Relaxed structures: Fm-3m LiBr(100) on R-3m La2GeI2(0001)

8 cells of LiBr(100) on 7 of La2GeI2(0001), with [01-1] along [10-10]; the film is strained by +1.8% and +0.8% in the plane and −0.6% along its normal. The learned potential PET-MAD placed the film on the substrate, for up to three pairs of terminations. DFT then relaxed up to 6 Å on each side of the interface, with the rest of the substrate held and the rest of the film rigid, and the same atoms of each slab alone.

The interface (56 Br, 21 Ge, 42 I, 42 La and 56 Li atoms), relaxed in r2SCAN+rVV10:
217
Lattice="0 7.7546 0 -15.6699 -3.8773 0 0 0 64" pbc="T T F"
I -13.433 0.007 7.635
I -8.955 0.007 7.635
I -4.478 0.007 7.635
I -0.001 0.007 7.635
I -11.194 3.884 7.635
I -6.717 3.884 7.635
I -2.24 3.884 7.635
La -13.433 -2.583 9.71
La -11.194 1.294 9.71
La -6.717 1.294 9.71
La -2.24 1.294 9.71
La -8.956 5.171 9.71
La -4.479 5.171 9.71
La -0.002 5.171 9.71
Ge -11.194 -1.289 11.38
Ge -6.717 -1.289 11.38
Ge -13.433 2.588 11.38
Ge -8.956 2.588 11.38
Ge -4.479 2.588 11.38
Ge -0.002 2.588 11.38
Ge -2.24 6.465 11.38
La -13.431 0 13.069
La -8.954 0 13.069
La -4.477 0 13.069
La 0 0 13.069
La -11.193 3.877 13.069
La -6.716 3.877 13.069
La -2.239 3.877 13.069
I -13.431 -2.585 15.131
I -11.193 1.292 15.131
I -6.716 1.292 15.131
I -2.239 1.292 15.131
I -8.954 5.17 15.131
I -4.477 5.17 15.131
I 0 5.17 15.131
I -11.193 -1.292 18.471
I -6.716 -1.292 18.471
I -13.431 2.585 18.471
I -8.954 2.585 18.471
I -4.477 2.585 18.471
I 0 2.585 18.471
I -2.239 6.462 18.471
La -13.431 0 20.533
La -8.954 0 20.533
La -4.477 0 20.533
La 0 0 20.533
La -11.193 3.877 20.533
La -6.716 3.877 20.533
La -2.239 3.877 20.533
Ge -13.431 -2.585 22.209
Ge -11.193 1.292 22.209
Ge -6.716 1.292 22.209
Ge -2.239 1.292 22.209
Ge -8.954 5.17 22.209
Ge -4.477 5.17 22.209
Ge 0 5.17 22.209
La -11.193 -1.292 23.884
La -6.716 -1.292 23.884
La -13.431 2.585 23.884
La -8.954 2.585 23.884
La -4.477 2.585 23.884
La 0 2.585 23.884
La -2.239 6.462 23.884
I -13.431 0 25.946
I -8.954 0 25.946
I -4.477 0 25.946
I 0 0 25.946
I -11.193 3.877 25.946
I -6.716 3.877 25.946
I -2.239 3.877 25.946
I -13.431 -2.585 29.286
I -11.193 1.292 29.286
I -6.716 1.292 29.286
I -2.239 1.292 29.286
I -8.954 5.17 29.286
I -4.477 5.17 29.286
I 0 5.17 29.286
La -11.193 -1.292 31.348
La -6.716 -1.292 31.348
La -13.431 2.585 31.348
La -8.954 2.585 31.348
La -4.477 2.585 31.348
La 0 2.585 31.348
La -2.239 6.462 31.348
Ge -13.431 -0.001 33.029
Ge -8.955 -0.001 33.03
Ge -4.479 -0.002 33.028
Ge -11.193 3.875 33.026
Ge -6.715 3.875 33.027
Ge -2.237 3.875 33.028
Ge -0.002 7.752 33.027
La -13.435 -2.59 34.7
La -15.663 1.29 34.702
La -11.192 1.293 34.703
La -6.72 1.291 34.702
La -2.245 1.288 34.701
La -8.95 5.164 34.7
La -4.469 5.165 34.7
I -11.195 -1.296 36.724
I -6.694 -1.296 36.735
I -0.023 2.582 36.739
I -13.419 2.587 36.783
I -8.964 2.587 36.784
I -4.503 2.585 36.765
I -2.212 6.462 36.761
Br -15.07 -3.243 40.114
Br -15.068 0.648 40.116
Br -3.317 0.646 40.113
Br -11.152 0.653 40.115
Br -7.234 0.653 40.115
Br -11.151 4.51 40.113
Br -7.235 4.516 40.114
Br -3.317 4.522 40.112
Li -13.111 -1.296 40.298
Li -9.185 -1.295 40.3
Li -5.28 -1.292 40.29
Li -13.105 2.58 40.266
Li -9.194 2.586 40.265
Li -5.265 2.58 40.272
Li -1.348 2.586 40.288
Li -1.364 6.46 40.276
Li -15.068 -3.237 42.792
Li -3.315 0.645 42.794
Li -15.068 0.651 42.796
Li -11.151 0.654 42.793
Li -7.234 0.654 42.795
Li -11.15 4.518 42.793
Li -7.233 4.516 42.794
Li -3.318 4.521 42.792
Br -13.111 -1.296 42.87
Br -9.194 -1.294 42.87
Br -5.277 -1.294 42.869
Br -13.112 2.581 42.867
Br -9.193 2.584 42.868
Br -5.274 2.583 42.867
Br -1.358 2.582 42.869
Br -1.36 6.46 42.868
Br -15.07 -3.234 45.551
Li -13.111 -1.295 45.551
Li -9.194 -1.295 45.551
Li -5.276 -1.295 45.551
Br -15.07 0.644 45.551
Br -11.152 0.644 45.551
Br -7.235 0.644 45.551
Br -3.317 0.644 45.551
Li -13.111 2.582 45.551
Li -9.194 2.582 45.551
Li -5.276 2.582 45.551
Li -1.359 2.582 45.551
Br -11.152 4.521 45.551
Br -7.235 4.521 45.551
Br -3.317 4.521 45.551
Li -1.359 6.46 45.551
Li -15.07 -3.234 48.255
Br -13.111 -1.295 48.255
Br -9.194 -1.295 48.255
Br -5.276 -1.295 48.255
Li -15.07 0.644 48.255
Li -11.152 0.644 48.255
Li -7.235 0.644 48.255
Li -3.317 0.644 48.255
Br -13.111 2.582 48.255
Br -9.194 2.582 48.255
Br -5.276 2.582 48.255
Br -1.359 2.582 48.255
Li -11.152 4.521 48.255
Li -7.235 4.521 48.255
Li -3.317 4.521 48.255
Br -1.359 6.46 48.255
Br -15.07 -3.234 50.959
Li -13.111 -1.295 50.959
Li -9.194 -1.295 50.959
Li -5.276 -1.295 50.959
Br -15.07 0.644 50.959
Br -11.152 0.644 50.959
Br -7.235 0.644 50.959
Br -3.317 0.644 50.959
Li -13.111 2.582 50.959
Li -9.194 2.582 50.959
Li -5.276 2.582 50.959
Li -1.359 2.582 50.959
Br -11.152 4.521 50.959
Br -7.235 4.521 50.959
Br -3.317 4.521 50.959
Li -1.359 6.46 50.959
Br -13.111 -1.298 53.621
Br -9.194 -1.298 53.621
Br -5.276 -1.298 53.621
Br -13.111 2.579 53.621
Br -9.194 2.579 53.621
Br -5.276 2.579 53.621
Br -1.359 2.579 53.621
Br -1.359 6.456 53.621
Li -15.057 -3.225 53.704
Li -15.057 0.652 53.704
Li -11.14 0.652 53.704
Li -7.222 0.652 53.704
Li -3.305 0.652 53.704
Li -11.14 4.529 53.704
Li -7.222 4.529 53.704
Li -3.305 4.529 53.704
Li -13.109 -1.293 56.173
Li -9.191 -1.293 56.173
Li -5.274 -1.293 56.173
Li -13.109 2.585 56.173
Li -9.191 2.585 56.173
Li -5.274 2.585 56.173
Li -1.356 2.585 56.173
Li -1.356 6.462 56.173
Br -15.068 -3.237 56.399
Br -15.068 0.64 56.399
Br -11.151 0.64 56.399
Br -7.233 0.64 56.399
Br -3.316 0.64 56.399
Br -11.151 4.517 56.399
Br -7.233 4.517 56.399
Br -3.316 4.517 56.399

The strained slab of Fm-3m LiBr(100) alone (56 Br and 56 Li atoms), relaxed in r2SCAN+rVV10:
112
Lattice="0 7.7546 0 -15.6699 -3.8773 0 0 0 30.24" pbc="T T F"
Br -15.07 -3.235 6.977
Br -15.07 0.642 6.977
Br -11.152 0.642 6.977
Br -7.235 0.642 6.977
Br -3.317 0.642 6.977
Br -11.152 4.519 6.977
Br -7.235 4.519 6.977
Br -3.317 4.519 6.977
Li -13.112 -1.294 7.203
Li -9.194 -1.294 7.203
Li -5.277 -1.294 7.203
Li -13.112 2.583 7.203
Li -9.194 2.583 7.203
Li -5.277 2.583 7.203
Li -1.359 2.583 7.203
Li -1.359 6.461 7.203
Li -15.072 -3.23 9.672
Li -15.072 0.647 9.672
Li -11.155 0.647 9.672
Li -7.237 0.647 9.672
Li -3.32 0.647 9.672
Li -11.155 4.524 9.672
Li -7.237 4.524 9.672
Li -3.32 4.524 9.672
Br -13.112 -1.294 9.755
Br -9.195 -1.294 9.755
Br -5.277 -1.294 9.755
Br -13.112 2.583 9.755
Br -9.195 2.583 9.755
Br -5.277 2.583 9.755
Br -1.36 2.583 9.755
Br -1.36 6.46 9.755
Br -15.072 -3.231 12.415
Li -13.113 -1.292 12.415
Li -9.195 -1.292 12.415
Li -5.278 -1.292 12.415
Br -15.072 0.646 12.415
Br -11.154 0.646 12.415
Br -7.237 0.646 12.415
Br -3.319 0.646 12.415
Li -13.113 2.585 12.415
Li -9.195 2.585 12.415
Li -5.278 2.585 12.415
Li -1.36 2.585 12.415
Br -11.154 4.524 12.415
Br -7.237 4.524 12.415
Br -3.319 4.524 12.415
Li -1.36 6.462 12.415
Li -15.072 -3.231 15.12
Br -13.113 -1.292 15.12
Br -9.195 -1.292 15.12
Br -5.278 -1.292 15.12
Li -15.072 0.646 15.12
Li -11.154 0.646 15.12
Li -7.237 0.646 15.12
Li -3.319 0.646 15.12
Br -13.113 2.585 15.12
Br -9.195 2.585 15.12
Br -5.278 2.585 15.12
Br -1.36 2.585 15.12
Li -11.154 4.524 15.12
Li -7.237 4.524 15.12
Li -3.319 4.524 15.12
Br -1.36 6.462 15.12
Br -15.072 -3.231 17.824
Li -13.113 -1.292 17.824
Li -9.195 -1.292 17.824
Li -5.278 -1.292 17.824
Br -15.072 0.646 17.824
Br -11.154 0.646 17.824
Br -7.237 0.646 17.824
Br -3.319 0.646 17.824
Li -13.113 2.585 17.824
Li -9.195 2.585 17.824
Li -5.278 2.585 17.824
Li -1.36 2.585 17.824
Br -11.154 4.524 17.824
Br -7.237 4.524 17.824
Br -3.319 4.524 17.824
Li -1.36 6.462 17.824
Br -13.113 -1.296 20.485
Br -9.195 -1.296 20.485
Br -5.278 -1.296 20.485
Br -13.113 2.582 20.485
Br -9.195 2.582 20.485
Br -5.278 2.582 20.485
Br -1.36 2.582 20.485
Br -1.36 6.459 20.485
Li -15.059 -3.223 20.568
Li -15.059 0.655 20.568
Li -11.142 0.655 20.568
Li -7.224 0.655 20.568
Li -3.307 0.655 20.568
Li -11.142 4.532 20.568
Li -7.224 4.532 20.568
Li -3.307 4.532 20.568
Li -13.111 -1.29 23.037
Li -9.193 -1.29 23.037
Li -5.276 -1.29 23.037
Li -13.111 2.587 23.037
Li -9.193 2.587 23.037
Li -5.276 2.587 23.037
Li -1.358 2.587 23.037
Li -1.358 6.465 23.037
Br -15.07 -3.235 23.263
Br -15.07 0.642 23.263
Br -11.152 0.642 23.263
Br -7.235 0.642 23.263
Br -3.318 0.642 23.263
Br -11.152 4.52 23.263
Br -7.235 4.52 23.263
Br -3.318 4.52 23.263
